Relaxed point defects in MgTa2N4 (Cmcm)

Each is one defect in a periodic cell, named by the atoms that it adds and removes. Nearby atoms may have rearranged, and its site needn't be the most stable one. Unless it was free, the lattice is the bulk crystal's, which may come from another functional.

One interstitial P atom (Mg14N56PTa28, charge +3), loosely relaxed in r2SCAN:
99
Lattice="0 -9.8923 0 0 0 10.4172 -10.5587 -4.9461 0" pbc="T T T"
N -9.004 -9.874 0.016
N -7.589 -4.926 0.012
N -4.546 -4.935 0.014
N -1.5 -4.89 0.037
Ta -4.581 -11.284 0.795
Ta -8.986 -6.314 0.788
Ta -7.582 -11.177 0.854
Ta -10.526 -11.019 0.885
Ta -5.969 -6.253 0.857
Ta -3.025 -6.075 0.891
N -9.05 -12.529 1.185
N -6.025 -12.522 1.214
N -10.535 -7.588 1.222
N -7.532 -7.558 1.192
N -4.495 -7.576 1.196
N -3.025 -2.656 1.228
Ta -1.504 -1.403 1.225
N -1.495 -7.542 1.278
Mg -7.547 -3.857 2.47
Mg -10.518 -13.64 2.632
N -7.533 -10.296 2.606
N -4.457 -10.302 2.561
Mg -5.997 -8.79 2.558
Mg -3.03 -8.693 2.628
N -9.096 -5.358 2.561
N -6.018 -5.361 2.606
N -10.544 -10.285 2.672
Mg -9.023 -8.751 2.697
N -3.006 -5.345 2.676
Mg -4.533 -3.813 2.703
N -1.497 -10.198 2.761
Mg -1.5 -3.906 2.906
N -9.045 -12.496 4.029
N -6.002 -12.489 4.012
N -10.555 -7.554 4.029
N -4.508 -7.552 4.028
N -7.545 -7.542 4.003
N -2.994 -2.608 4.027
N -1.496 -7.596 4.111
Ta -4.507 -11.156 4.312
Ta -9.045 -6.211 4.312
Ta -10.503 -11.197 4.425
Ta -7.499 -11.208 4.358
Ta -6.06 -6.25 4.364
Ta -3.058 -6.258 4.431
Ta -1.499 -1.355 4.466
N -9.044 -9.905 5.236
N -6.008 -9.879 5.175
N -4.499 -4.953 5.23
N -7.533 -4.937 5.185
N -1.491 -4.946 5.227
N -3.013 -9.929 5.315
N -10.525 -4.979 5.31
Ta -1.497 -8.496 5.959
Ta -8.994 -13.533 6.058
Ta -10.543 -8.625 6.073
Ta -7.537 -8.58 6.058
Ta -4.558 -8.586 6.052
Ta -3.009 -3.685 6.079
Ta -6.015 -3.625 6.059
N -10.551 -12.234 6.441
N -7.51 -12.219 6.402
N -9.03 -7.304 6.387
N -6.028 -7.276 6.401
N -2.989 -7.285 6.441
N -4.508 -2.36 6.389
N -1.491 -2.351 6.409
Mg -3.173 -10.939 7.284
Mg -10.361 -5.996 7.294
Mg -1.487 -6.042 7.741
Mg -9.038 -11.003 7.768
N -10.553 -9.474 7.843
N -7.534 -9.481 7.812
N -4.532 -9.444 7.816
Mg -4.498 -6.067 7.799
N -9.005 -4.496 7.82
N -6.008 -4.543 7.815
N -2.991 -4.531 7.847
N -1.49 -9.731 7.888
Mg -7.505 -6.066 7.924
Mg -6.039 -11.007 7.957
N -7.538 -12.207 9.211
N -10.525 -12.138 9.232
P -1.493 -10.557 9.232
N -9.012 -7.259 9.236
N -6.003 -7.28 9.222
N -3.021 -7.203 9.237
N -4.543 -2.314 9.244
N -1.5 -2.253 9.218
Ta -8.961 -13.475 9.578
Ta -10.524 -8.634 9.617
Ta -7.567 -8.624 9.574
Ta -4.577 -8.564 9.578
Ta -5.977 -3.689 9.572
Ta -3.018 -3.679 9.62
Ta -1.493 -8.176 9.865
N -2.749 -10.028 10.245
N -0.241 -0.148 10.246
N -5.959 -9.901 10.405

One interstitial P atom (Mg14N56PTa28, charge +5), loosely relaxed in r2SCAN:
99
Lattice="0 -9.8923 0 0 0 10.4172 -10.5587 -4.9461 0" pbc="T T T"
N -9.06 -9.893 0.019
N -7.532 -4.936 0.001
N -1.486 -4.945 0.012
Ta -8.901 -6.249 0.511
Ta -1.632 -1.301 0.515
Ta -10.547 -11.19 0.874
Ta -7.545 -11.225 0.862
Ta -4.568 -11.209 0.863
Ta -5.963 -6.256 0.86
Ta -2.984 -6.279 0.86
N -9.052 -12.522 1.198
N -6.03 -12.511 1.196
N -4.51 -7.567 1.193
N -1.492 -7.578 1.2
N -7.531 -7.539 1.153
N -3.011 -2.593 1.158
N -10.547 -7.474 1.321
N -1.305 -10.475 2.603
N -10.555 -10.281 2.603
N -7.51 -10.311 2.602
N -4.483 -10.294 2.602
Mg -8.96 -8.811 2.601
Mg -5.998 -8.784 2.599
Mg -2.954 -8.823 2.601
Mg -0.001 -8.685 2.602
P -10.547 -6.476 2.602
N -9.236 -5.522 2.602
N -6.06 -5.354 2.602
N -3.033 -5.368 2.602
Mg -7.611 -3.897 2.596
Mg -1.595 -3.859 2.601
Mg -4.556 -3.843 2.606
N -10.548 -7.473 3.884
N -9.053 -12.523 4.005
N -6.029 -12.509 4.01
N -4.511 -7.566 4.012
N -1.492 -7.576 4.004
N -7.53 -7.539 4.049
N -3.013 -2.593 4.046
Ta -10.544 -11.193 4.332
Ta -7.547 -11.227 4.343
Ta -4.564 -11.205 4.343
Ta -5.964 -6.257 4.348
Ta -2.986 -6.28 4.345
Ta -8.9 -6.253 4.692
Ta -1.634 -1.304 4.688
N -9.059 -9.891 5.186
N -6.03 -9.896 5.213
N -3.007 -9.885 5.21
N -7.531 -4.936 5.206
N -4.513 -4.945 5.206
N -1.487 -4.946 5.192
N -10.549 -14.83 5.282
Ta -7.467 -8.643 6.036
Ta -3.059 -3.7 6.038
Ta -9.058 -13.475 6.089
Ta -10.539 -8.702 6.061
Ta -4.498 -8.561 6.075
Ta -1.471 -8.53 6.09
Ta -6.028 -3.612 6.072
N -10.544 -12.196 6.418
N -7.524 -12.205 6.397
N -9.075 -7.301 6.397
N -6.025 -7.294 6.41
N -3.007 -7.262 6.398
N -1.462 -2.362 6.388
N -4.508 -2.345 6.409
Mg -9 -11.007 7.812
Mg -6.011 -10.995 7.813
Mg -3.038 -11.022 7.812
N -10.544 -9.514 7.811
N -7.54 -9.479 7.811
N -4.499 -9.484 7.81
N -1.52 -9.476 7.81
Mg -7.5 -6.073 7.808
Mg -1.525 -6.06 7.812
Mg -10.544 -6.045 7.814
Mg -4.526 -6.049 7.821
N -9.016 -4.526 7.811
N -6.037 -4.536 7.81
N -2.999 -4.539 7.811
N -10.546 -12.197 9.204
N -7.526 -12.205 9.224
N -9.075 -7.303 9.224
N -6.025 -7.295 9.211
N -3.008 -7.263 9.225
N -1.464 -2.364 9.233
N -4.509 -2.346 9.216
Ta -9.058 -13.475 9.533
Ta -4.5 -8.566 9.546
Ta -1.474 -8.532 9.531
Ta -6.03 -3.615 9.545
Ta -10.539 -8.704 9.561
Ta -7.468 -8.642 9.586
Ta -3.062 -3.703 9.585
N -10.55 -4.941 10.337
N -6.029 -9.896 10.406
N -3.007 -9.887 10.412
N -4.516 -4.95 10.41

One interstitial S atom (Mg14N56STa28), loosely relaxed in r2SCAN:
99
Lattice="0 -9.8923 0 0 0 10.4172 -10.5587 -4.9461 0" pbc="T T T"
N -3.023 -9.878 0.012
N -0.002 -9.892 0.032
N -1.53 -4.944 0.002
Ta -9.055 -6.35 0.569
Ta -6.005 -6.361 0.67
Ta -7.551 -11.109 0.798
Ta -2.999 -6.216 0.831
Ta -10.546 -11.227 0.852
Ta -4.535 -11.176 0.858
Ta -1.497 -1.313 0.854
N -7.634 -7.689 1.023
N -6.069 -12.367 1.128
N -9.049 -12.501 1.191
N -1.53 -7.551 1.181
N -4.546 -7.54 1.214
N -3.034 -2.6 1.192
N -0.007 -2.615 1.179
N -5.991 -4.776 2.028
Mg -2.979 -8.777 2.529
Mg -9.072 -8.749 2.499
Mg -7.546 -13.297 2.59
N -7.558 -10.301 2.606
N -4.529 -10.262 2.609
N -1.443 -10.299 2.605
N -8.55 -5.506 2.635
N -3.041 -5.372 2.601
N -0.006 -5.369 2.6
Mg -10.522 -13.709 2.701
Mg -1.497 -3.846 2.667
Mg -6.05 -8.722 2.767
S -6.934 -5.81 2.767
Mg -4.412 -3.732 2.751
N -9.068 -12.559 3.977
N -6.04 -12.536 4.011
N -1.542 -7.589 4.003
N -0.008 -2.657 3.995
N -3.012 -2.631 3.993
N -4.591 -7.546 4.09
N -7.595 -7.732 4.174
Ta -10.521 -11.21 4.368
Ta -4.589 -11.166 4.377
Ta -7.557 -11.103 4.424
Ta -3.005 -6.272 4.367
Ta -1.568 -1.301 4.38
Ta -9.117 -6.449 4.603
Ta -5.986 -6.335 4.897
N -6.002 -9.908 5.21
N -2.982 -9.908 5.212
N -10.519 -4.969 5.153
N -1.573 -4.953 5.183
N -4.563 -4.938 5.197
N -9.137 -9.953 5.253
N -7.533 -4.992 5.381
Ta -9.058 -13.569 6.001
Ta -7.566 -8.716 6.044
Ta -1.519 -8.569 6.041
Ta -0.031 -3.749 6.048
Ta -3.006 -3.626 6.042
Ta -6.056 -3.546 6.033
Ta -4.5 -8.695 6.054
N -7.574 -12.205 6.38
N -9.109 -7.284 6.442
N -3.01 -7.294 6.411
N -0.014 -7.284 6.381
N -4.521 -2.3 6.395
N -1.521 -2.323 6.389
N -6.054 -7.317 6.561
Mg -0.03 -1.163 7.747
Mg -9.09 -11.074 7.785
Mg -2.995 -11.042 7.809
N -7.583 -9.589 7.813
N -4.523 -9.528 7.821
N -1.506 -9.496 7.806
Mg -1.556 -6.1 7.78
Mg -7.573 -6.001 7.799
N -0.037 -4.586 7.809
N -9.118 -4.519 7.787
N -6.025 -4.487 7.801
N -3.009 -4.523 7.787
Mg -6.039 -11.033 7.927
Mg -4.515 -6.034 7.976
N -7.561 -12.237 9.202
N -9.093 -7.3 9.161
N -6.026 -7.298 9.187
N -3.024 -7.305 9.208
N -0.022 -7.286 9.214
N -4.538 -2.333 9.214
N -1.517 -2.337 9.215
Ta -9.046 -13.538 9.542
Ta -7.542 -8.609 9.524
Ta -4.488 -8.646 9.565
Ta -1.5 -8.592 9.55
Ta -6.055 -3.662 9.551
Ta -0.075 -3.704 9.558
Ta -3.062 -3.632 9.56
N -7.611 -5.013 10.243
N -4.491 -5.004 10.246
N -6.042 -9.885 10.344
N -9.101 -9.9 10.387

One interstitial S atom (Mg14N56STa28, charge +2), loosely relaxed in r2SCAN:
99
Lattice="0 -9.8923 0 0 0 10.4172 -10.5587 -4.9461 0" pbc="T T T"
N -9.051 -9.884 0.051
N -6.033 -9.882 0.056
Ta -10.554 -11.235 0.825
Ta -7.539 -11.241 0.807
Ta -4.525 -11.236 0.826
Ta -2.978 -6.261 0.835
Ta -9.12 -6.119 0.786
Ta -5.958 -6.124 0.786
Ta -1.538 -1.314 0.836
N -9.087 -12.553 1.149
N -6 -12.553 1.152
N -1.525 -7.594 1.182
N -10.555 -7.525 1.154
N -4.531 -7.524 1.153
N -7.546 -7.427 1.183
N -3.003 -2.645 1.181
Mg -10.49 -13.711 2.599
N -7.549 -10.69 2.606
N -4.337 -10.398 2.604
N -1.432 -10.336 2.604
Mg -2.745 -8.781 2.613
Mg -9.729 -8.742 2.606
Mg -5.353 -8.746 2.597
S -7.538 -8.272 2.603
N -9.031 -5.355 2.603
N -6.054 -5.359 2.602
N -3.091 -5.391 2.603
N -0.186 -5.449 2.603
Mg -7.543 -3.781 2.605
Mg -4.599 -3.822 2.6
Mg -1.783 -3.835 2.603
N -1.528 -7.588 4.028
N -4.531 -7.522 4.049
N -7.549 -7.424 4.029
N -3.002 -2.64 4.028
N -6.004 -12.55 4.051
N -9.087 -12.549 4.057
N -10.556 -7.523 4.052
Ta -10.554 -11.235 4.386
Ta -7.541 -11.236 4.406
Ta -4.535 -11.238 4.387
Ta -2.986 -6.253 4.378
Ta -9.126 -6.114 4.419
Ta -5.957 -6.123 4.416
Ta -1.533 -1.31 4.377
N -9.05 -9.883 5.156
N -6.034 -9.882 5.157
N -3.009 -9.904 5.219
N -0.011 -9.881 5.233
N -1.512 -4.958 5.222
N -7.539 -4.935 5.237
N -4.511 -4.939 5.229
Ta -10.557 -8.59 6.043
Ta -4.535 -8.59 6.043
Ta -9.06 -13.499 6.094
Ta -7.548 -8.594 6.069
Ta -1.539 -8.591 6.07
Ta -6.034 -3.617 6.09
Ta -2.995 -3.639 6.069
N -7.538 -12.237 6.446
N -9.028 -7.289 6.391
N -6.052 -7.289 6.391
N -3.03 -7.288 6.412
N -0.017 -7.274 6.419
N -4.506 -2.33 6.416
N -1.492 -2.342 6.413
Mg -9.06 -10.991 7.814
Mg -6.021 -10.996 7.804
Mg -3.031 -11 7.816
N -10.536 -9.473 7.812
N -7.542 -9.492 7.813
N -4.549 -9.475 7.812
N -1.517 -9.502 7.812
Mg -7.539 -6.064 7.819
Mg -4.509 -6.075 7.805
Mg -1.491 -6.052 7.813
N -9.069 -4.56 7.813
N -6.014 -4.559 7.813
N -3.009 -4.554 7.812
Mg -0.011 -1.127 7.804
N -7.54 -12.233 9.181
N -9.026 -7.286 9.239
N -6.055 -7.286 9.236
N -3.03 -7.286 9.212
N -0.018 -7.273 9.205
N -4.506 -2.328 9.204
N -1.493 -2.34 9.213
Ta -9.062 -13.497 9.531
Ta -1.537 -8.589 9.55
Ta -6.028 -3.606 9.532
Ta -2.995 -3.641 9.549
Ta -10.557 -8.585 9.578
Ta -7.547 -8.598 9.555
Ta -4.535 -8.585 9.575
N -3.01 -9.906 10.399
N -0.013 -9.885 10.4
N -1.512 -4.959 10.4
N -7.541 -4.938 10.381
N -4.511 -4.94 10.4

One interstitial S atom (Mg14N56STa28, charge +4), loosely relaxed in r2SCAN:
99
Lattice="0 -9.8923 0 0 0 10.4172 -10.5587 -4.9461 0" pbc="T T T"
N -9.032 -9.89 0.018
N -6.054 -9.883 0.025
Ta -9.194 -6.235 0.479
Ta -5.888 -6.233 0.48
Ta -10.535 -11.216 0.862
Ta -7.533 -11.203 0.901
Ta -4.541 -11.207 0.865
Ta -2.956 -6.242 0.869
Ta -1.551 -1.297 0.879
N -4.534 -7.528 1.149
N -9.047 -12.514 1.214
N -6.034 -12.517 1.208
N -1.51 -7.555 1.201
N -10.554 -7.532 1.153
N -3.016 -2.605 1.199
N -7.544 -7.464 1.362
N -7.545 -10.255 2.612
N -4.494 -10.313 2.608
N -1.46 -10.291 2.611
Mg -9.172 -8.801 2.581
Mg -5.918 -8.804 2.581
S -7.544 -6.51 2.606
N -8.813 -5.595 2.601
N -6.275 -5.593 2.597
N -0.034 -5.368 2.605
N -3.07 -5.348 2.604
Mg -1.542 -3.835 2.633
Mg -2.987 -8.777 2.654
Mg -0.026 -8.704 2.691
Mg -4.505 -3.771 2.664
Mg -7.547 -3.717 2.707
N -7.543 -7.468 3.846
N -9.055 -12.563 3.987
N -6.024 -12.568 3.98
N -1.513 -7.582 4.007
N -3.012 -2.643 4.008
N -10.553 -7.562 4.054
N -4.532 -7.55 4.053
Ta -10.52 -11.172 4.389
Ta -4.595 -11.2 4.383
Ta -7.56 -11.144 4.361
Ta -2.945 -6.25 4.369
Ta -1.594 -1.313 4.372
Ta -9.214 -6.243 4.72
Ta -5.883 -6.238 4.72
N -10.552 -14.823 5.23
N -9.051 -9.891 5.182
N -6.015 -9.896 5.184
N -2.983 -9.887 5.211
N -4.537 -4.923 5.221
N -1.542 -4.936 5.204
N -7.543 -4.933 5.257
Ta -9.023 -13.46 6.043
Ta -4.494 -8.651 6.016
Ta -0.022 -3.711 6.013
Ta -2.987 -3.603 6.05
Ta -7.544 -8.749 6.064
Ta -1.519 -8.546 6.051
Ta -6.039 -3.574 6.052
N -7.537 -12.172 6.396
N -9.002 -7.276 6.412
N -6.078 -7.284 6.403
N -3.019 -7.266 6.403
N 0.001 -7.234 6.387
N -4.524 -2.281 6.391
N -1.51 -2.306 6.412
Mg -0.041 -1.113 7.741
Mg -9.1 -11.038 7.808
Mg -5.971 -11.032 7.792
Mg -3 -10.99 7.769
N -7.54 -9.558 7.795
N -10.541 -9.478 7.804
N -4.539 -9.466 7.807
N -1.496 -9.462 7.805
Mg -4.484 -6.058 7.763
Mg -7.542 -6.037 7.757
Mg -1.522 -6.046 7.798
N -9.066 -4.503 7.797
N -6.009 -4.507 7.802
N -3.024 -4.522 7.805
N -7.539 -12.192 9.208
N -8.994 -7.32 9.233
N -6.087 -7.315 9.225
N -3.023 -7.285 9.205
N -0.003 -7.256 9.225
N -4.52 -2.303 9.22
N -1.497 -2.34 9.205
Ta -9.025 -13.478 9.516
Ta -7.536 -8.748 9.53
Ta -1.501 -8.563 9.533
Ta -6.05 -3.579 9.522
Ta -3.018 -3.603 9.532
Ta -4.452 -8.631 9.581
Ta -0.061 -3.691 9.576
N -7.546 -4.943 10.345
N -3.016 -9.889 10.409
N -0.002 -9.877 10.389
N -4.524 -4.927 10.394
N -1.512 -4.937 10.407

One interstitial S atom (Mg14N56STa28, charge +6), loosely relaxed in r2SCAN:
99
Lattice="0 -9.8923 0 0 0 10.4172 -10.5587 -4.9461 0" pbc="T T T"
N -9.065 -9.892 0.016
N -1.479 -4.94 0.023
Ta -8.891 -6.249 0.486
Ta -1.636 -1.292 0.48
Ta -10.541 -11.197 0.882
Ta -7.547 -11.216 0.855
Ta -4.565 -11.214 0.868
Ta -5.956 -6.253 0.864
Ta -2.983 -6.272 0.851
N -9.046 -12.526 1.203
N -6.031 -12.51 1.199
N -4.508 -7.566 1.195
N -1.495 -7.581 1.201
N -7.534 -7.534 1.151
N -3.001 -2.588 1.156
N -10.549 -7.459 1.367
N -10.555 -10.276 2.603
N -7.507 -10.32 2.602
N -4.475 -10.286 2.601
Mg -8.946 -8.825 2.647
Mg -6.013 -8.788 2.594
Mg -3.036 -8.737 2.604
Mg -0.004 -8.68 2.598
S -10.546 -6.496 2.601
N -9.275 -5.575 2.601
N -3.036 -5.376 2.601
N -6.069 -5.347 2.602
Mg -1.609 -3.872 2.565
Mg -7.536 -3.815 2.594
Mg -4.544 -3.848 2.629
N -1.263 -0.635 2.603
N -10.547 -7.458 3.835
N -9.049 -12.527 4.002
N -6.03 -12.508 4.008
N -4.512 -7.563 4.01
N -1.497 -7.581 3.996
N -7.54 -7.535 4.049
N -3.009 -2.588 4.045
Ta -10.549 -11.203 4.324
Ta -4.568 -11.2 4.339
Ta -5.969 -6.259 4.344
Ta -7.551 -11.222 4.353
Ta -2.984 -6.271 4.353
Ta -8.897 -6.242 4.725
Ta -1.647 -1.304 4.712
N -9.066 -9.885 5.171
N -6.03 -9.894 5.212
N -3.007 -9.888 5.217
N -7.53 -4.939 5.219
N -4.512 -4.941 5.199
N -1.482 -4.947 5.194
N -10.546 -4.945 5.268
Ta -7.466 -8.64 6.036
Ta -3.066 -3.699 6.039
Ta -9.06 -13.468 6.092
Ta -10.541 -8.74 6.083
Ta -4.501 -8.556 6.077
Ta -1.474 -8.53 6.089
Ta -6.025 -3.609 6.074
N -10.547 -12.199 6.412
N -7.525 -12.203 6.397
N -9.089 -7.309 6.393
N -6.029 -7.292 6.409
N -3.005 -7.261 6.397
N -1.448 -2.371 6.381
N -4.506 -2.342 6.41
Mg -8.981 -11.025 7.823
Mg -6.01 -10.99 7.819
Mg -3.045 -11.011 7.809
N -10.544 -9.559 7.811
N -7.545 -9.475 7.81
N -4.503 -9.479 7.81
N -1.516 -9.475 7.809
Mg -7.493 -6.062 7.807
Mg -1.545 -6.077 7.801
Mg -10.544 -6.049 7.815
Mg -4.527 -6.043 7.833
N -9.019 -4.525 7.812
N -6.033 -4.531 7.81
N -2.994 -4.534 7.812
N -10.544 -12.2 9.208
N -7.527 -12.204 9.224
N -9.087 -7.312 9.23
N -6.026 -7.292 9.211
N -3.007 -7.261 9.223
N -1.448 -2.368 9.234
N -4.507 -2.343 9.217
Ta -9.058 -13.473 9.534
Ta -10.54 -8.739 9.539
Ta -4.503 -8.565 9.544
Ta -1.474 -8.523 9.528
Ta -6.029 -3.613 9.544
Ta -7.46 -8.64 9.585
Ta -3.063 -3.697 9.585
N -6.028 -9.897 10.407
N -3.008 -9.888 10.401
N -10.551 -4.946 10.352
N -7.53 -4.94 10.41
N -4.513 -4.947 10.405

One interstitial S atom (Mg14N56STa28, charge +1, atomic moments summing to 0.8 μB), loosely relaxed in r2SCAN:
99
Lattice="0 -9.8923 0 0 0 10.4172 -10.5587 -4.9461 0" pbc="T T T"
N -9.066 -9.887 0.002
N -5.996 -9.917 0.013
N -4.551 -4.988 0.03
N -1.512 -4.944 0.003
N -3.002 -9.886 0.082
N -10.395 -14.651 0.211
Ta -7.54 -11.229 0.882
Ta -4.547 -11.24 0.859
Ta -6.021 -6.275 0.892
Ta -8.993 -6.215 0.885
Ta -3.021 -6.238 0.877
Ta -0.019 -6.235 0.882
Ta -1.573 -1.297 0.987
N -9.061 -12.451 1.234
N -4.5 -7.563 1.23
N -1.505 -7.543 1.221
N -3.033 -2.63 1.246
N -0.03 -2.589 1.16
N -6.057 -12.514 1.263
N -7.519 -7.566 1.271
Mg -10.511 -13.723 2.472
Mg -3.029 -8.762 2.542
N -10.547 -10.27 2.618
N -7.53 -10.269 2.617
N -4.516 -10.3 2.623
N -8.997 -5.324 2.638
N -6.009 -5.344 2.63
N -3.007 -5.347 2.622
Mg -4.508 -3.82 2.645
N -1.492 -10.235 2.653
Mg -9.031 -8.758 2.65
Mg -6.018 -8.762 2.665
Mg -1.509 -3.837 2.684
Mg -7.494 -3.808 2.756
N -9.015 -12.462 4.035
N -10.537 -7.532 3.989
N -4.519 -7.539 4.034
N -1.495 -7.531 4.033
N -3.002 -2.593 4.018
N -6.021 -12.469 4.052
N -7.524 -7.53 4.053
Ta -10.526 -11.184 4.369
Ta -4.504 -11.173 4.366
Ta -7.496 -11.125 4.38
Ta -9.024 -6.231 4.36
Ta -6.026 -6.218 4.391
Ta -3.021 -6.25 4.373
Ta -1.491 -1.322 4.383
N -10.535 -14.825 5.232
N -9.037 -9.861 5.224
N -6.018 -9.85 5.206
N -7.518 -4.887 5.181
N -4.507 -4.916 5.21
N -1.49 -4.918 5.203
N -3.009 -9.907 5.275
Ta -8.988 -13.441 6.033
Ta -1.499 -8.492 5.999
Ta -10.548 -8.624 6.067
Ta -4.527 -8.572 6.063
Ta -7.531 -8.543 6.097
Ta -3.008 -3.691 6.074
Ta -6.001 -3.615 6.084
N -10.534 -12.173 6.396
N -7.501 -12.187 6.438
N -9.043 -7.262 6.41
N -6.015 -7.266 6.435
N -3.015 -7.256 6.396
N -4.481 -2.343 6.436
N -1.478 -2.318 6.355
Mg -10.43 -5.84 7.071
Mg -3.039 -10.924 7.443
Mg -9.039 -10.984 7.829
N -7.525 -9.479 7.833
N -4.524 -9.479 7.826
N -10.553 -9.446 7.843
N -1.548 -9.361 7.786
Mg -4.573 -6.109 7.831
N -3.069 -4.642 7.793
N -9.034 -4.469 7.797
N -6.053 -4.536 7.829
Mg -6.026 -11.013 7.934
Mg -1.492 -6.065 7.88
Mg -7.574 -6.037 8.031
N -1.801 -2.501 8.934
S -0.738 -1.361 9.132
N -0.009 -7.249 9.228
N -7.534 -12.197 9.274
N -8.92 -7.302 9.331
N -5.995 -7.304 9.264
N -3.003 -7.29 9.258
N -4.583 -2.377 9.3
Ta -9.093 -13.503 9.582
Ta -7.506 -8.614 9.606
Ta -4.517 -8.629 9.604
Ta -1.54 -8.55 9.606
Ta -6.098 -3.668 9.598
Ta -3.127 -3.742 9.556
Ta -10.493 -8.659 9.666
N -7.525 -4.984 10.406

One interstitial Ni atom (Mg14N56NiTa28, charge +2, atomic moments summing to 1.7 μB), loosely relaxed in r2SCAN:
99
Lattice="0 -9.8923 0 0 0 10.4172 -10.5587 -4.9461 0" pbc="T T T"
Ta -9.144 -6.238 0.65
Ta -5.965 -6.249 0.67
Ta -10.552 -11.205 0.844
Ta -7.547 -11.173 0.849
Ta -4.545 -11.198 0.842
Ta -2.984 -6.247 0.852
Ta -1.557 -1.311 0.851
N -7.527 -7.612 1.08
N -9.042 -12.498 1.191
N -6.043 -12.498 1.19
N -1.505 -7.561 1.191
N -4.521 -7.548 1.169
N -3.026 -2.614 1.195
N -0.001 -2.599 1.173
Mg -10.534 -13.732 2.62
N -7.544 -10.272 2.601
N -4.501 -10.31 2.601
N -1.491 -10.296 2.602
Mg -9.139 -8.816 2.614
Mg -5.956 -8.818 2.607
Mg -2.996 -8.778 2.593
Ni -7.548 -6.569 2.591
N -9.037 -5.387 2.606
N -6.052 -5.38 2.593
N -3.033 -5.352 2.601
N -0.026 -5.367 2.602
Mg -7.544 -3.758 2.604
Mg -4.556 -3.839 2.594
Mg -1.536 -3.833 2.613
N -9.045 -12.496 4.01
N -6.044 -12.494 4.011
N -1.505 -7.558 4.007
N -4.53 -7.543 4.025
N -3.023 -2.611 4.01
N -0.005 -2.6 4.029
N -7.559 -7.598 4.119
Ta -10.539 -11.202 4.365
Ta -7.532 -11.174 4.357
Ta -4.525 -11.202 4.364
Ta -2.969 -6.255 4.358
Ta -1.524 -1.309 4.355
Ta -9.095 -6.24 4.536
Ta -5.951 -6.239 4.531
N -9.058 -9.887 5.207
N -6.039 -9.885 5.207
N -3.02 -9.889 5.205
N -0.006 -9.892 5.236
N -4.531 -4.944 5.217
N -1.517 -4.944 5.204
N -7.55 -4.932 5.261
Ta -0.016 -3.656 6.049
Ta -9.039 -13.495 6.072
Ta -7.533 -8.603 6.064
Ta -4.491 -8.605 6.053
Ta -1.497 -8.59 6.061
Ta -6.043 -3.6 6.07
Ta -3.018 -3.632 6.058
N -7.541 -12.201 6.411
N -9.066 -7.28 6.429
N -6.023 -7.279 6.416
N -3.012 -7.287 6.401
N -0.006 -7.271 6.4
N -4.518 -2.324 6.399
N -1.513 -2.34 6.403
Mg -9.055 -10.99 7.81
Mg -6.019 -10.994 7.819
Mg -3.004 -11.011 7.82
N -7.539 -9.492 7.806
N -4.516 -9.491 7.808
N -1.502 -9.485 7.814
Mg -4.522 -6.066 7.814
Mg -1.516 -6.065 7.801
Mg -7.539 -6.028 7.817
N -9.06 -4.518 7.812
N -6.022 -4.518 7.808
N -3.022 -4.54 7.808
N -0.007 -4.545 7.808
Mg 0 -1.121 7.787
N -7.537 -12.199 9.211
N -9.054 -7.282 9.203
N -6.014 -7.282 9.186
N -3.008 -7.287 9.211
N -0.002 -7.27 9.222
N -4.517 -2.324 9.219
N -1.51 -2.341 9.221
Ta -9.035 -13.49 9.548
Ta -7.539 -8.599 9.561
Ta -4.498 -8.6 9.561
Ta -1.504 -8.576 9.559
Ta -0.031 -3.668 9.564
Ta -6.046 -3.608 9.552
Ta -3.029 -3.636 9.555
N -7.538 -4.94 10.347
N -9.048 -9.891 10.407
N -6.029 -9.89 10.408
N -3.01 -9.893 10.413
N -10.553 -4.947 10.401
N -4.519 -4.946 10.397
N -1.506 -4.947 10.411
